Relaxed surfaces of LaNi2Zn3 (P6/mmm)

Miller indices refer to the conventional cell with roughly a = 8.9 Å, c = 4.2 Å. A slab's termination, or an adsorbate's site, needn't be the most stable one. Unless it was free, the lattice is the bulk crystal's, which may come from another functional.

A (30-31) slab with N added as an adsorbate (24 La, 1 N, 48 Ni and 72 Zn atoms), relaxed in RPBE with the first 84 atoms held:
145
Lattice="9.1663 0 0 0 30.0353 0 0 0 24.6248" pbc="T T F"
La 0 30.001 6.678
Zn 4.583 0.035 6.891
Ni 0 24.988 7.204
Ni 4.583 10.03 7.262
Zn 3.219 12.1 7.429
Zn 5.947 12.1 7.429
Zn 1.385 27.062 7.384
Zn 7.782 27.062 7.384
Zn 1.719 16.775 7.626
Zn 7.448 16.775 7.626
Zn 2.68 1.912 7.672
Zn 6.486 1.912 7.672
La 4.583 6.842 7.73
Zn 2.224 9.428 7.714
Zn 6.942 9.428 7.714
La 0 21.801 7.681
Zn 2.33 24.365 7.68
Zn 6.836 24.365 7.68
La 4.583 26.895 7.696
La 0 12.222 7.751
Ni 2.063 19.385 7.817
Ni 7.103 19.385 7.817
Ni 2.405 29.315 7.831
Ni 6.761 29.315 7.831
Ni 2.525 4.464 7.873
Ni 6.641 4.464 7.873
Zn 1.33 6.693 7.92
Zn 7.836 6.693 7.92
Zn 3.25 21.626 7.856
Zn 5.916 21.626 7.856
Ni 2.145 14.263 8
Ni 7.021 14.263 8
La 4.583 18.59 8.364
Ni 4.583 23.7 8.501
Ni 0 8.762 8.585
La 0 3.716 8.694
Zn 4.583 3.552 8.9
Zn 0 18.561 8.919
Ni 4.583 13.571 8.99
Ni 0 28.588 8.989
Zn 3.284 15.66 9.632
Zn 5.883 15.66 9.632
Zn 1.324 0.662 9.667
Zn 7.843 0.662 9.667
Ni 2.514 8.022 9.818
Ni 6.653 8.022 9.818
Ni 2.058 22.958 9.761
Ni 7.109 22.958 9.761
La 4.583 10.422 9.903
La 0 15.373 9.939
La 0 25.389 9.851
La 4.583 0.437 10.019
Zn 2.679 5.495 10.046
Zn 6.487 5.495 10.046
Zn 2.31 12.912 10.037
Zn 6.857 12.912 10.037
Ni 2.196 17.895 9.977
Ni 6.97 17.895 9.977
Zn 1.9 20.444 9.987
Zn 7.267 20.444 9.987
Zn 2.312 27.935 9.95
Zn 6.854 27.935 9.95
Ni 2.454 2.912 10.093
Ni 6.712 2.912 10.093
Zn 1.296 10.255 10.234
Zn 7.871 10.255 10.234
Zn 3.28 25.215 10.172
Zn 5.887 25.215 10.172
Ni 4.583 27.336 10.794
Ni 0 12.291 10.943
Zn 0 22.202 11.048
La 4.583 22.176 11.004
Zn 4.583 7.244 11.076
La 0 7.27 11.121
Ni 4.583 17.155 11.182
Ni 0 2.11 11.331
Zn 3.288 19.192 11.891
Zn 5.879 19.192 11.891
Zn 1.303 4.232 11.953
Zn 7.863 4.232 11.953
Ni 2.129 26.535 12.032
Ni 7.038 26.535 12.032
Ni 2.387 11.551 12.148
Ni 6.78 11.551 12.148
Zn 2.295 1.541 12.144
Zn 2.696 8.999 12.137
Zn 6.472 8.998 12.136
Zn 2.279 16.529 12.083
Zn 6.89 16.531 12.084
Zn 1.915 23.958 12.083
Zn 7.261 23.96 12.076
La 0.01 29.01 12.141
Zn 6.877 1.507 12.171
La 4.584 14.07 12.183
La 0 19.015 12.215
La 4.591 4.046 12.275
Ni 2.075 21.423 12.286
Ni 7.087 21.433 12.3
Ni 2.526 6.481 12.367
Ni 6.641 6.48 12.366
Zn 3.237 28.801 12.443
Zn 1.3 13.786 12.487
Zn 7.867 13.785 12.487
Zn 5.875 28.75 12.473
Ni 0.001 15.868 13.136
Ni 4.571 0.793 13.183
Zn 4.584 10.874 13.208
Zn 0.025 25.913 13.219
Ni 4.598 20.679 13.535
Ni 0.014 5.739 13.617
La 0.003 10.855 13.765
La 4.517 25.776 13.751
Ni 2.443 15.176 14.117
Ni 6.73 15.179 14.119
Ni 6.983 0.066 14.238
Ni 2.07 0.231 14.205
Zn 3.251 22.676 14.234
Zn 5.923 22.74 14.219
Zn 1.336 7.817 14.273
Zn 7.839 7.812 14.269
Ni 2.513 10.061 14.304
Ni 6.658 10.059 14.302
Ni 1.886 24.76 14.324
Ni 7.189 24.937 14.257
La 9.154 2.507 14.408
Zn 2.271 5.075 14.447
Zn 6.921 5.081 14.447
La 4.589 7.617 14.44
La 4.587 17.217 14.371
Zn 2.365 19.995 14.39
Zn 6.818 20.002 14.399
La 0.004 22.594 14.415
Zn 7.351 27.524 14.429
Zn 2.866 12.667 14.491
Zn 6.305 12.669 14.49
Zn 1.9 27.566 14.461
Zn 3.214 2.349 14.736
Zn 5.942 2.293 14.721
Zn 1.367 17.335 14.689
Zn 7.811 17.335 14.693
Ni 4.602 4.411 14.923
Ni 0.008 19.404 14.864
Zn 0 29.401 15.219
N 3.733 27.277 15.257
La 4.432 29.211 15.737

A (30-31) slab with N added as an adsorbate (24 La, 1 N, 48 Ni and 72 Zn atoms), relaxed in RPBE with the first 84 atoms held:
145
Lattice="9.1663 0 0 0 30.0353 0 0 0 24.6248" pbc="T T F"
La 0 30.001 6.678
Zn 4.583 0.035 6.891
Ni 0 24.988 7.204
Ni 4.583 10.03 7.262
Zn 3.219 12.1 7.429
Zn 5.947 12.1 7.429
Zn 1.385 27.062 7.384
Zn 7.782 27.062 7.384
Zn 1.719 16.775 7.626
Zn 7.448 16.775 7.626
Zn 2.68 1.912 7.672
Zn 6.486 1.912 7.672
La 4.583 6.842 7.73
Zn 2.224 9.428 7.714
Zn 6.942 9.428 7.714
La 0 21.801 7.681
Zn 2.33 24.365 7.68
Zn 6.836 24.365 7.68
La 4.583 26.895 7.696
La 0 12.222 7.751
Ni 2.063 19.385 7.817
Ni 7.103 19.385 7.817
Ni 2.405 29.315 7.831
Ni 6.761 29.315 7.831
Ni 2.525 4.464 7.873
Ni 6.641 4.464 7.873
Zn 1.33 6.693 7.92
Zn 7.836 6.693 7.92
Zn 3.25 21.626 7.856
Zn 5.916 21.626 7.856
Ni 2.145 14.263 8
Ni 7.021 14.263 8
La 4.583 18.59 8.364
Ni 4.583 23.7 8.501
Ni 0 8.762 8.585
La 0 3.716 8.694
Zn 4.583 3.552 8.9
Zn 0 18.561 8.919
Ni 4.583 13.571 8.99
Ni 0 28.588 8.989
Zn 3.284 15.66 9.632
Zn 5.883 15.66 9.632
Zn 1.324 0.662 9.667
Zn 7.843 0.662 9.667
Ni 2.514 8.022 9.818
Ni 6.653 8.022 9.818
Ni 2.058 22.958 9.761
Ni 7.109 22.958 9.761
La 4.583 10.422 9.903
La 0 15.373 9.939
La 0 25.389 9.851
La 4.583 0.437 10.019
Zn 2.679 5.495 10.046
Zn 6.487 5.495 10.046
Zn 2.31 12.912 10.037
Zn 6.857 12.912 10.037
Ni 2.196 17.895 9.977
Ni 6.97 17.895 9.977
Zn 1.9 20.444 9.987
Zn 7.267 20.444 9.987
Zn 2.312 27.935 9.95
Zn 6.854 27.935 9.95
Ni 2.454 2.912 10.093
Ni 6.712 2.912 10.093
Zn 1.296 10.255 10.234
Zn 7.871 10.255 10.234
Zn 3.28 25.215 10.172
Zn 5.887 25.215 10.172
Ni 4.583 27.336 10.794
Ni 0 12.291 10.943
Zn 0 22.202 11.048
La 4.583 22.176 11.004
Zn 4.583 7.244 11.076
La 0 7.27 11.121
Ni 4.583 17.155 11.182
Ni 0 2.11 11.331
Zn 3.288 19.192 11.891
Zn 5.879 19.192 11.891
Zn 1.303 4.232 11.953
Zn 7.863 4.232 11.953
Ni 2.129 26.535 12.032
Ni 7.038 26.535 12.032
Ni 2.387 11.551 12.148
Ni 6.78 11.551 12.148
Zn 2.693 8.989 12.137
Zn 6.474 8.989 12.138
Zn 2.26 16.539 12.119
Zn 6.906 16.54 12.119
Zn 1.896 23.957 12.077
Zn 7.271 23.957 12.077
La 0 29.015 12.101
Zn 2.272 1.514 12.176
Zn 6.894 1.514 12.176
La 4.583 14.074 12.17
La 0 19.035 12.244
La 4.583 4.051 12.272
Ni 2.077 21.441 12.287
Ni 7.09 21.441 12.287
Ni 2.528 6.476 12.359
Ni 6.638 6.476 12.359
Zn 3.26 28.782 12.455
Zn 5.906 28.783 12.455
Zn 1.302 13.779 12.583
Zn 7.865 13.779 12.583
Ni 4.583 0.848 13.138
Ni 0 15.814 13.129
Zn 4.583 10.84 13.194
Zn 0 25.91 13.219
La 4.583 25.726 13.421
Ni 4.583 20.731 13.536
Ni 0 5.719 13.623
La 0 10.796 13.734
Ni 2.753 15.121 14.125
Ni 6.414 15.122 14.125
Zn 3.248 22.776 14.226
Zn 5.918 22.776 14.226
Ni 2.178 0.129 14.292
Ni 6.989 0.129 14.291
Zn 1.333 7.776 14.28
Zn 7.833 7.776 14.279
Ni 2.523 10.004 14.318
Ni 6.644 10.004 14.318
Ni 2.052 24.995 14.252
Ni 7.115 24.995 14.252
La 0 2.543 14.427
Zn 2.253 5.068 14.444
Zn 6.913 5.068 14.444
N 4.583 15.365 14.438
Zn 2.281 20.123 14.405
Zn 6.885 20.123 14.405
La 0 22.673 14.418
La 4.583 7.624 14.459
Zn 2.777 12.533 14.493
Zn 6.39 12.533 14.494
La 4.583 17.592 14.531
Zn 1.913 27.54 14.455
Zn 7.253 27.54 14.455
Zn 1.358 17.241 14.64
Zn 7.809 17.241 14.64
Zn 3.204 2.376 14.742
Zn 5.962 2.376 14.742
Ni 4.583 4.453 14.922
Ni 0 19.328 14.9
Zn 0 29.411 15.233
La 4.583 29.465 15.454

A (30-31) slab (24 La, 48 Ni and 72 Zn atoms), relaxed in RPBE with the first 84 atoms held:
144
Lattice="9.1663 0 0 0 30.0353 0 0 0 24.6248" pbc="T T F"
La 0 30.001 6.678
Zn 4.583 0.035 6.891
Ni 0 24.988 7.204
Ni 4.583 10.03 7.262
Zn 3.219 12.1 7.429
Zn 5.947 12.1 7.429
Zn 1.385 27.062 7.384
Zn 7.782 27.062 7.384
Zn 1.719 16.775 7.626
Zn 7.448 16.775 7.626
Zn 2.68 1.912 7.672
Zn 6.486 1.912 7.672
La 4.583 6.842 7.73
Zn 2.224 9.428 7.714
Zn 6.942 9.428 7.714
La 0 21.801 7.681
Zn 2.33 24.365 7.68
Zn 6.836 24.365 7.68
La 4.583 26.895 7.696
La 0 12.222 7.751
Ni 2.063 19.385 7.817
Ni 7.103 19.385 7.817
Ni 2.405 29.315 7.831
Ni 6.761 29.315 7.831
Ni 2.525 4.464 7.873
Ni 6.641 4.464 7.873
Zn 1.33 6.693 7.92
Zn 7.836 6.693 7.92
Zn 3.25 21.626 7.856
Zn 5.916 21.626 7.856
Ni 2.145 14.263 8
Ni 7.021 14.263 8
La 4.583 18.59 8.364
Ni 4.583 23.7 8.501
Ni 0 8.762 8.585
La 0 3.716 8.694
Zn 4.583 3.552 8.9
Zn 0 18.561 8.919
Ni 4.583 13.571 8.99
Ni 0 28.588 8.989
Zn 3.284 15.66 9.632
Zn 5.883 15.66 9.632
Zn 1.324 0.662 9.667
Zn 7.843 0.662 9.667
Ni 2.514 8.022 9.818
Ni 6.653 8.022 9.818
Ni 2.058 22.958 9.761
Ni 7.109 22.958 9.761
La 4.583 10.422 9.903
La 0 15.373 9.939
La 0 25.389 9.851
La 4.583 0.437 10.019
Zn 2.679 5.495 10.046
Zn 6.487 5.495 10.046
Zn 2.31 12.912 10.037
Zn 6.857 12.912 10.037
Ni 2.196 17.895 9.977
Ni 6.97 17.895 9.977
Zn 1.9 20.444 9.987
Zn 7.267 20.444 9.987
Zn 2.312 27.935 9.95
Zn 6.854 27.935 9.95
Ni 2.454 2.912 10.093
Ni 6.712 2.912 10.093
Zn 1.296 10.255 10.234
Zn 7.871 10.255 10.234
Zn 3.28 25.215 10.172
Zn 5.887 25.215 10.172
Ni 4.583 27.336 10.794
Ni 0 12.291 10.943
Zn 0 22.202 11.048
La 4.583 22.176 11.004
Zn 4.583 7.244 11.076
La 0 7.27 11.121
Ni 4.583 17.155 11.182
Ni 0 2.11 11.331
Zn 3.288 19.192 11.891
Zn 5.879 19.192 11.891
Zn 1.303 4.232 11.953
Zn 7.863 4.232 11.953
Ni 2.129 26.535 12.032
Ni 7.038 26.535 12.032
Ni 2.387 11.551 12.148
Ni 6.78 11.551 12.148
Zn 2.694 9.001 12.137
Zn 6.472 9.001 12.137
Zn 2.277 16.533 12.086
Zn 6.89 16.533 12.086
Zn 1.893 23.948 12.08
Zn 7.273 23.948 12.08
La 9.165 29.007 12.106
Zn 2.27 1.512 12.176
Zn 6.896 1.513 12.176
La 4.583 14.075 12.182
La 0 19.022 12.216
La 4.583 4.055 12.271
Ni 2.071 21.422 12.306
Ni 7.096 21.422 12.306
Ni 2.527 6.487 12.365
Ni 6.64 6.487 12.364
Zn 1.299 13.786 12.491
Zn 7.868 13.785 12.491
Zn 3.258 28.784 12.452
Zn 5.903 28.78 12.459
Ni 4.584 0.852 13.132
Ni 0 15.873 13.133
Zn 4.583 10.878 13.208
Zn -0.001 25.888 13.223
La 4.583 25.72 13.418
Ni 4.583 20.69 13.535
Ni 0 5.745 13.616
La 0 10.857 13.773
Ni 2.441 15.182 14.12
Ni 6.725 15.182 14.12
Zn 3.254 22.753 14.209
Zn 5.913 22.752 14.21
Ni 2.181 0.125 14.297
Ni 6.995 0.126 14.289
Zn 1.332 7.816 14.272
Zn 7.834 7.817 14.272
Ni 2.509 10.063 14.303
Ni 6.656 10.064 14.303
Ni 2.059 24.981 14.255
Ni 7.108 24.98 14.253
La 9.164 2.547 14.422
Zn 2.252 5.077 14.441
Zn 6.915 5.079 14.442
La 4.583 7.63 14.445
La 4.583 17.225 14.372
Zn 2.359 20.018 14.404
Zn 6.808 20.018 14.404
La 0.002 22.599 14.397
Zn 2.868 12.671 14.492
Zn 6.297 12.671 14.492
Zn 1.911 27.528 14.451
Zn 7.256 27.533 14.453
Zn 3.201 2.38 14.739
Zn 5.958 2.374 14.741
Zn 1.361 17.343 14.691
Zn 7.806 17.342 14.691
Ni 4.585 4.46 14.917
Ni 0 19.416 14.863
Zn 0.004 29.41 15.237
La 4.566 29.473 15.449

A (20-21) slab with N added as an adsorbate (18 La, 1 N, 36 Ni and 54 Zn atoms), relaxed in RPBE with the first 66 atoms held:
109
Lattice="12.5 0 0 5.7783 17.0559 0 0 0 24.3418" pbc="T T F"
Zn 9.777 12.036 6.599
Zn 8.64 14.926 6.603
Ni 12.156 12.441 7.233
Ni 10.656 16.252 7.242
Ni 3.017 3.953 7.296
Ni 14.041 7.689 7.29
La 13.503 15.18 7.517
La 4.321 6.621 7.551
Ni 16.45 16.342 7.635
Zn 6.375 1.111 7.686
Zn 5.416 3.549 7.694
Ni 7.301 7.796 7.664
Zn 15.519 9.621 7.692
La 12.129 9.656 7.735
Zn 14.557 12.066 7.685
La 2.954 1.213 7.765
Zn 9.198 1.213 8.033
Zn 7.538 5.383 8.049
Zn 16.673 13.923 8.039
Zn 13.672 5.384 8.11
Zn 5.817 9.716 8.061
Zn 8.664 9.818 8.117
Zn 6.317 15.78 8.125
Zn 12.032 1.293 8.209
Zn 9.673 7.273 8.21
Zn 10.456 13.972 8.284
La 10.703 4.223 8.561
La 7.284 12.724 8.579
Ni 7.653 3.009 8.77
Ni 4.278 11.543 8.781
Ni 1.083 3.054 9.029
Ni 12.015 7.032 9.021
Ni 10.225 11.539 9.051
Ni 8.628 15.591 9.058
Zn 3.368 4.2 9.614
Zn 14.47 7.755 9.604
Zn 12.533 12.707 9.569
Zn 11.105 16.316 9.581
Ni 7.629 0.306 9.798
Ni 5.778 4.99 9.824
Ni 4.259 8.817 9.834
Ni 14.92 13.511 9.807
Ni 1.113 0.424 10.05
Ni 10.253 8.983 10.039
La 7.231 7.786 10.331
La 16.389 16.301 10.299
Zn 9.197 2.218 10.685
Zn 8.221 4.636 10.688
Zn 5.796 10.74 10.709
Zn 4.862 13.178 10.704
La 5.778 2.277 10.921
Zn 12.028 2.277 10.921
Zn 10.36 6.547 10.916
Zn 8.667 10.805 10.921
La 14.917 10.805 10.921
Zn 6.975 15.063 10.926
Zn 13.233 15.072 10.888
Zn 4.102 6.538 10.954
Zn 12.473 8.433 11.138
Zn 11.539 10.87 11.132
Zn 2.36 2.336 11.157
Zn 9.114 16.974 11.154
La 13.446 5.309 11.542
La 10.104 13.824 11.511
Ni 10.444 4.131 11.792
Ni 7.082 12.628 11.803
Ni 3.925 4.254 12.035
Ni 14.912 8.094 12.031
Ni 13.083 12.745 11.981
Ni 11.537 16.641 11.981
Zn 15.318 13.885 12.247
Zn 8.174 0.359 12.276
Zn 6.226 5.301 12.257
Zn 4.8 8.895 12.271
Ni 10.493 1.531 12.8
Ni 8.713 6.034 12.775
Ni 7.103 10.061 12.787
Ni 5.326 14.547 12.794
Ni 3.906 1.539 13.065
Ni 13.06 10.073 13.062
La 0.855 0.349 13.267
La 10.056 8.888 13.26
Zn 6.875 7.629 13.543
Zn 12.028 3.274 13.642
Zn 7.641 14.338 13.63
Zn 11.025 5.843 13.716
Zn 8.653 11.772 13.722
Zn 16.217 16.201 13.683
Zn 2.363 3.344 13.801
Zn 13.162 7.689 13.803
Zn 11.51 11.892 13.777
Zn 9.772 16.198 13.762
Zn 5.21 3.419 14.119
La 8.623 3.393 14.074
La 5.225 11.921 14.139
Zn 14.349 11.988 14.125
Zn 6.037 0.929 14.22
Ni 13.394 5.272 14.207
Zn 15.278 9.523 14.156
Ni 9.982 13.784 14.17
La 3.842 6.41 14.329
Ni 15.938 13.843 14.515
Ni 8.814 0.689 14.568
Ni 6.683 5.352 14.596
Ni 5.178 9.14 14.61
La 12.952 14.964 14.645
Zn 8.684 6.71 15.243
Zn 7.566 9.53 15.247
N 13.135 17.033 15.316

A (20-21) slab with N added as an adsorbate (18 La, 1 N, 36 Ni and 54 Zn atoms), relaxed in RPBE with the first 66 atoms held:
109
Lattice="12.5 0 0 5.7783 17.0559 0 0 0 24.3418" pbc="T T F"
Zn 9.777 12.036 6.599
Zn 8.64 14.926 6.603
Ni 12.156 12.441 7.233
Ni 10.656 16.252 7.242
Ni 3.017 3.953 7.296
Ni 14.041 7.689 7.29
La 13.503 15.18 7.517
La 4.321 6.621 7.551
Ni 16.45 16.342 7.635
Zn 6.375 1.111 7.686
Zn 5.416 3.549 7.694
Ni 7.301 7.796 7.664
Zn 15.519 9.621 7.692
La 12.129 9.656 7.735
Zn 14.557 12.066 7.685
La 2.954 1.213 7.765
Zn 9.198 1.213 8.033
Zn 7.538 5.383 8.049
Zn 16.673 13.923 8.039
Zn 13.672 5.384 8.11
Zn 5.817 9.716 8.061
Zn 8.664 9.818 8.117
Zn 6.317 15.78 8.125
Zn 12.032 1.293 8.209
Zn 9.673 7.273 8.21
Zn 10.456 13.972 8.284
La 10.703 4.223 8.561
La 7.284 12.724 8.579
Ni 7.653 3.009 8.77
Ni 4.278 11.543 8.781
Ni 1.083 3.054 9.029
Ni 12.015 7.032 9.021
Ni 10.225 11.539 9.051
Ni 8.628 15.591 9.058
Zn 3.368 4.2 9.614
Zn 14.47 7.755 9.604
Zn 12.533 12.707 9.569
Zn 11.105 16.316 9.581
Ni 7.629 0.306 9.798
Ni 5.778 4.99 9.824
Ni 4.259 8.817 9.834
Ni 14.92 13.511 9.807
Ni 1.113 0.424 10.05
Ni 10.253 8.983 10.039
La 7.231 7.786 10.331
La 16.389 16.301 10.299
Zn 9.197 2.218 10.685
Zn 8.221 4.636 10.688
Zn 5.796 10.74 10.709
Zn 4.862 13.178 10.704
La 5.778 2.277 10.921
Zn 12.028 2.277 10.921
Zn 10.36 6.547 10.916
Zn 8.667 10.805 10.921
La 14.917 10.805 10.921
Zn 6.975 15.063 10.926
Zn 13.233 15.072 10.888
Zn 4.102 6.538 10.954
Zn 12.473 8.433 11.138
Zn 11.539 10.87 11.132
Zn 2.36 2.336 11.157
Zn 9.114 16.974 11.154
La 13.446 5.309 11.542
La 10.104 13.824 11.511
Ni 10.444 4.131 11.792
Ni 7.082 12.628 11.803
Ni 3.918 4.242 12.048
Ni 14.921 8.096 12.035
Ni 13.118 12.713 11.989
Ni 11.512 16.449 12.069
Zn 8.144 0.319 12.214
Zn 15.346 13.859 12.233
Zn 6.223 5.305 12.256
Zn 4.811 8.905 12.274
Ni 10.449 1.526 12.812
Ni 8.7 6.025 12.781
Ni 7.129 10.099 12.801
Ni 5.309 14.579 12.809
Ni 3.88 1.63 13.062
Ni 13.06 10.07 13.06
La 0.77 0.348 13.262
La 10.04 8.913 13.257
Zn 6.879 7.652 13.536
Zn 11.997 3.293 13.642
N 11.145 15.316 13.634
Zn 11.005 5.863 13.706
Zn 7.638 14.352 13.67
Zn 16.144 16.224 13.719
Zn 2.322 3.381 13.82
Zn 13.15 7.699 13.796
Zn 8.661 11.83 13.799
Zn 11.523 11.868 13.823
Zn 9.446 16.38 13.883
Zn 6.137 1.042 14.128
La 8.582 3.39 14.093
La 5.245 11.913 14.127
Zn 14.36 11.982 14.136
Zn 5.181 3.475 14.154
Ni 13.357 5.293 14.223
Zn 15.279 9.535 14.159
Ni 10.069 13.822 14.151
La 3.831 6.439 14.324
Ni 8.578 0.716 14.485
Ni 15.951 13.859 14.515
La 13.133 14.992 14.503
Ni 6.68 5.386 14.596
Ni 5.174 9.135 14.618
Zn 8.686 6.735 15.241
Zn 7.563 9.549 15.251

A (20-21) slab (18 La, 36 Ni and 54 Zn atoms), relaxed in RPBE with the first 66 atoms held:
108
Lattice="12.5 0 0 5.7783 17.0559 0 0 0 24.3418" pbc="T T F"
Zn 9.777 12.036 6.599
Zn 8.64 14.926 6.603
Ni 12.156 12.441 7.233
Ni 10.656 16.252 7.242
Ni 3.017 3.953 7.296
Ni 14.041 7.689 7.29
La 13.503 15.18 7.517
La 4.321 6.621 7.551
Ni 16.45 16.342 7.635
Zn 6.375 1.111 7.686
Zn 5.416 3.549 7.694
Ni 7.301 7.796 7.664
Zn 15.519 9.621 7.692
La 12.129 9.656 7.735
Zn 14.557 12.066 7.685
La 2.954 1.213 7.765
Zn 9.198 1.213 8.033
Zn 7.538 5.383 8.049
Zn 16.673 13.923 8.039
Zn 13.672 5.384 8.11
Zn 5.817 9.716 8.061
Zn 8.664 9.818 8.117
Zn 6.317 15.78 8.125
Zn 12.032 1.293 8.209
Zn 9.673 7.273 8.21
Zn 10.456 13.972 8.284
La 10.703 4.223 8.561
La 7.284 12.724 8.579
Ni 7.653 3.009 8.77
Ni 4.278 11.543 8.781
Ni 1.083 3.054 9.029
Ni 12.015 7.032 9.021
Ni 10.225 11.539 9.051
Ni 8.628 15.591 9.058
Zn 3.368 4.2 9.614
Zn 14.47 7.755 9.604
Zn 12.533 12.707 9.569
Zn 11.105 16.316 9.581
Ni 7.629 0.306 9.798
Ni 5.778 4.99 9.824
Ni 4.259 8.817 9.834
Ni 14.92 13.511 9.807
Ni 1.113 0.424 10.05
Ni 10.253 8.983 10.039
La 7.231 7.786 10.331
La 16.389 16.301 10.299
Zn 9.197 2.218 10.685
Zn 8.221 4.636 10.688
Zn 5.796 10.74 10.709
Zn 4.862 13.178 10.704
La 5.778 2.277 10.921
Zn 12.028 2.277 10.921
Zn 10.36 6.547 10.916
Zn 8.667 10.805 10.921
La 14.917 10.805 10.921
Zn 6.975 15.063 10.926
Zn 13.233 15.072 10.888
Zn 4.102 6.538 10.954
Zn 12.473 8.433 11.138
Zn 11.539 10.87 11.132
Zn 2.36 2.336 11.157
Zn 9.114 16.974 11.154
La 13.446 5.309 11.542
La 10.104 13.824 11.511
Ni 10.444 4.131 11.792
Ni 7.082 12.628 11.803
Ni 3.926 4.247 12.044
Ni 14.914 8.098 12.035
Ni 13.076 12.796 12.013
Ni 11.557 16.616 12.022
Zn 8.187 0.356 12.228
Zn 15.366 13.86 12.235
Zn 6.228 5.295 12.261
Zn 4.801 8.901 12.272
Ni 10.471 1.5 12.812
Ni 8.707 6.017 12.786
Ni 7.107 10.076 12.795
Ni 5.317 14.581 12.818
Ni 3.901 1.548 13.07
Ni 13.057 10.066 13.061
La 0.848 0.331 13.284
La 10.052 8.887 13.261
Zn 6.876 7.639 13.549
Zn 12.021 3.261 13.634
Zn 7.66 14.335 13.628
Zn 11.017 5.832 13.716
Zn 8.672 11.792 13.725
Zn 16.157 16.229 13.73
Zn 2.357 3.342 13.812
Zn 13.161 7.686 13.803
Zn 11.524 11.898 13.785
Zn 9.798 16.23 13.799
Zn 6.14 1.009 14.14
La 8.598 3.35 14.083
La 5.216 11.944 14.121
Zn 5.184 3.445 14.154
Ni 13.384 5.269 14.207
Zn 15.28 9.545 14.154
Zn 14.317 11.986 14.15
Ni 10.032 13.814 14.181
La 3.834 6.43 14.328
La 13.019 14.995 14.305
Ni 8.536 0.604 14.548
Ni 6.676 5.364 14.601
Ni 5.181 9.172 14.606
Ni 15.787 13.924 14.553
Zn 8.689 6.701 15.241
Zn 7.565 9.557 15.245

A (10-10) slab (3 La, 6 Ni and 9 Zn atoms), relaxed in RPBE:
18
Lattice="4.2494 0 0 0 9.1663 0 0 0 23.5783" pbc="T T F"
Zn 0 6.845 7.87
Ni 0 4.564 9.139
La 2.125 0.04 9.165
Zn 2.125 3.258 9.444
Zn 2.125 5.89 9.485
Ni 0 2.056 10.187
Ni 0 7.151 10.277
Zn 0 0.032 11.789
Zn 2.125 1.819 11.789
La 0 4.516 11.789
Zn 2.125 7.358 11.789
Ni 0 7.151 13.301
Ni 0 2.056 13.392
Zn 2.125 3.258 14.134
Zn 2.125 5.89 14.093
La 2.125 0.04 14.413
Ni 0 4.564 14.44
Zn 0 6.845 15.708

A (10-10) slab with N added as an adsorbate (6 La, 1 N, 12 Ni and 18 Zn atoms), relaxed in RPBE with the first 22 atoms held:
37
Lattice="8.4987 0 0 0 9.1663 0 0 0 23.5783" pbc="T T F"
Zn 0 6.845 6.62
Zn 4.249 6.845 6.62
La 2.125 0.04 7.915
La 6.374 0.04 7.915
Ni 0 4.564 7.889
Ni 4.249 4.564 7.889
Zn 2.125 3.258 8.194
Zn 6.374 3.258 8.194
Zn 2.125 5.89 8.235
Zn 6.374 5.89 8.235
Ni 0 2.056 8.937
Ni 4.249 2.056 8.937
Ni 0 7.151 9.027
Ni 4.249 7.151 9.027
Zn 0 0.032 10.539
Zn 4.249 0.032 10.539
Zn 2.125 1.819 10.539
Zn 6.374 1.819 10.539
La 0 4.516 10.539
La 4.249 4.516 10.539
Zn 2.125 7.358 10.539
Zn 6.374 7.358 10.539
Ni 4.25 7.089 12.042
Ni 4.249 2.098 12.067
Ni 0 2.02 12.272
Ni 0 7.203 12.275
N 0 0.022 12.688
Zn 2.113 5.886 12.845
Zn 6.386 5.886 12.846
Zn 2.122 3.254 12.855
Zn 6.376 3.253 12.855
Ni 0 4.527 13.149
Ni 4.25 4.532 13.184
La 2.17 0.046 13.326
La 6.329 0.046 13.326
Zn 4.248 6.747 14.475
Zn 0.004 6.559 14.65

A (10-10) slab with N added as an adsorbate (6 La, 1 N, 12 Ni and 18 Zn atoms), relaxed in RPBE with the first 22 atoms held:
37
Lattice="8.4987 0 0 0 9.1663 0 0 0 23.5783" pbc="T T F"
Zn 0 6.845 6.62
Zn 4.249 6.845 6.62
La 2.125 0.04 7.915
La 6.374 0.04 7.915
Ni 0 4.564 7.889
Ni 4.249 4.564 7.889
Zn 2.125 3.258 8.194
Zn 6.374 3.258 8.194
Zn 2.125 5.89 8.235
Zn 6.374 5.89 8.235
Ni 0 2.056 8.937
Ni 4.249 2.056 8.937
Ni 0 7.151 9.027
Ni 4.249 7.151 9.027
Zn 0 0.032 10.539
Zn 4.249 0.032 10.539
Zn 2.125 1.819 10.539
Zn 6.374 1.819 10.539
La 0 4.516 10.539
La 4.249 4.516 10.539
Zn 2.125 7.358 10.539
Zn 6.374 7.358 10.539
Ni 0 2.105 12.003
Ni 4.249 2.131 11.998
Ni 0 7.095 12.015
Ni 4.25 7.216 12.012
Zn 2.103 3.213 12.833
Zn 6.395 3.213 12.833
Zn 2.129 5.821 12.83
Zn 6.369 5.821 12.83
Ni 0 4.497 13.203
La 2.257 0.023 13.323
La 6.242 0.023 13.322
Ni 4.249 4.359 13.278
N 4.249 8.345 13.916
Zn 4.248 6.452 14.404
Zn -0.001 6.789 14.397

A (10-10) slab with N added as an adsorbate (6 La, 1 N, 12 Ni and 18 Zn atoms), relaxed in RPBE with the first 22 atoms held:
37
Lattice="8.4987 0 0 0 9.1663 0 0 0 23.5783" pbc="T T F"
Zn 0 6.845 6.62
Zn 4.249 6.845 6.62
La 2.125 0.04 7.915
La 6.374 0.04 7.915
Ni 0 4.564 7.889
Ni 4.249 4.564 7.889
Zn 2.125 3.258 8.194
Zn 6.374 3.258 8.194
Zn 2.125 5.89 8.235
Zn 6.374 5.89 8.235
Ni 0 2.056 8.937
Ni 4.249 2.056 8.937
Ni 0 7.151 9.027
Ni 4.249 7.151 9.027
Zn 0 0.032 10.539
Zn 4.249 0.032 10.539
Zn 2.125 1.819 10.539
Zn 6.374 1.819 10.539
La 0 4.516 10.539
La 4.249 4.516 10.539
Zn 2.125 7.358 10.539
Zn 6.374 7.358 10.539
Ni 0 1.943 11.875
Ni 0 7.068 12.026
Ni 4.249 7.16 11.979
Ni 4.249 2.077 12.095
Zn 2.199 5.985 12.782
Zn 6.3 5.985 12.782
Zn 2.169 3.326 12.918
Zn 6.33 3.326 12.918
Ni 4.249 4.651 13.189
La 1.997 0.069 13.32
La 6.502 0.069 13.32
N 0 1.096 13.756
Zn 0 5.274 13.847
Ni 0 2.901 14.043
Zn 4.249 6.916 14.446
